Relaxed surfaces of Zr4AlC3 (P63/mmc)

Miller indices refer to the conventional cell with roughly a = 3.3 Å, c = 25.5 Å. A slab's termination, or an adsorbate's site, needn't be the most stable one. Unless it was free, the lattice is the bulk crystal's, which may come from another functional.

A (0001) slab with CZr2 beyond the crystal's formula (Al2C7Zr10), relaxed in r2SCAN:
19
Lattice="3.3405 0 0 -1.6703 2.893 0 0 0 42.9252" pbc="T T F"
Zr 1.67 0.964 7.591
C 0 0 8.716
Zr 0 1.929 10.16
C 1.67 0.964 11.565
Zr 0 0 12.744
Al 0 1.929 15.131
Zr 0 0 17.514
C 1.67 0.964 18.678
Zr 0 1.929 20.151
C 0 0 21.463
Zr 1.67 0.964 22.774
C 0 1.929 24.247
Zr 0 0 25.411
Al 1.67 0.964 27.794
Zr 0 0 30.182
C 0 1.929 31.36
Zr 1.67 0.964 32.765
C 0 0 34.209
Zr 0 1.929 35.334

A (0001) slab with C3Zr4 beyond the crystal's formula (Al2C9Zr12), relaxed in r2SCAN:
23
Lattice="3.3405 0 0 -1.6703 2.893 0 0 0 48.2021" pbc="T T F"
Zr 0 0 7.527
C 0 1.929 8.638
Zr 1.67 0.964 10.141
C 0 0 11.449
Zr 0 1.929 12.755
C 1.67 0.964 14.232
Zr 0 0 15.392
Al 0 1.929 17.774
Zr 0 0 20.151
C 1.67 0.964 21.317
Zr 0 1.929 22.789
C 0 0 24.101
Zr 1.67 0.964 25.413
C 0 1.929 26.885
Zr 0 0 28.051
Al 1.67 0.964 30.428
Zr 0 0 32.81
C 0 1.929 33.97
Zr 1.67 0.964 35.447
C 0 0 36.753
Zr 0 1.929 38.062
C 1.67 0.964 39.564
Zr 0 0 40.675

A (0001) slab with AlC2Zr4 beyond the crystal's formula (Al3C8Zr12), relaxed in r2SCAN:
23
Lattice="3.3405 0 0 -1.6703 2.893 0 0 0 50.3255" pbc="T T F"
Zr 1.67 0.964 7.617
C 0 1.929 8.85
Zr 0 0 10.129
Al 1.67 0.964 12.492
Zr 0 0 14.884
C 0 1.929 16.045
Zr 1.67 0.964 17.521
C 0 0 18.831
Zr 0 1.929 20.144
C 1.67 0.964 21.617
Zr 0 0 22.782
Al 0 1.929 25.163
Zr 0 0 27.543
C 1.67 0.964 28.709
Zr 0 1.929 30.181
C 0 0 31.494
Zr 1.67 0.964 32.804
C 0 1.929 34.281
Zr 0 0 35.441
Al 1.67 0.964 37.833
Zr 0 0 40.197
C 0 1.929 41.476
Zr 1.67 0.964 42.708
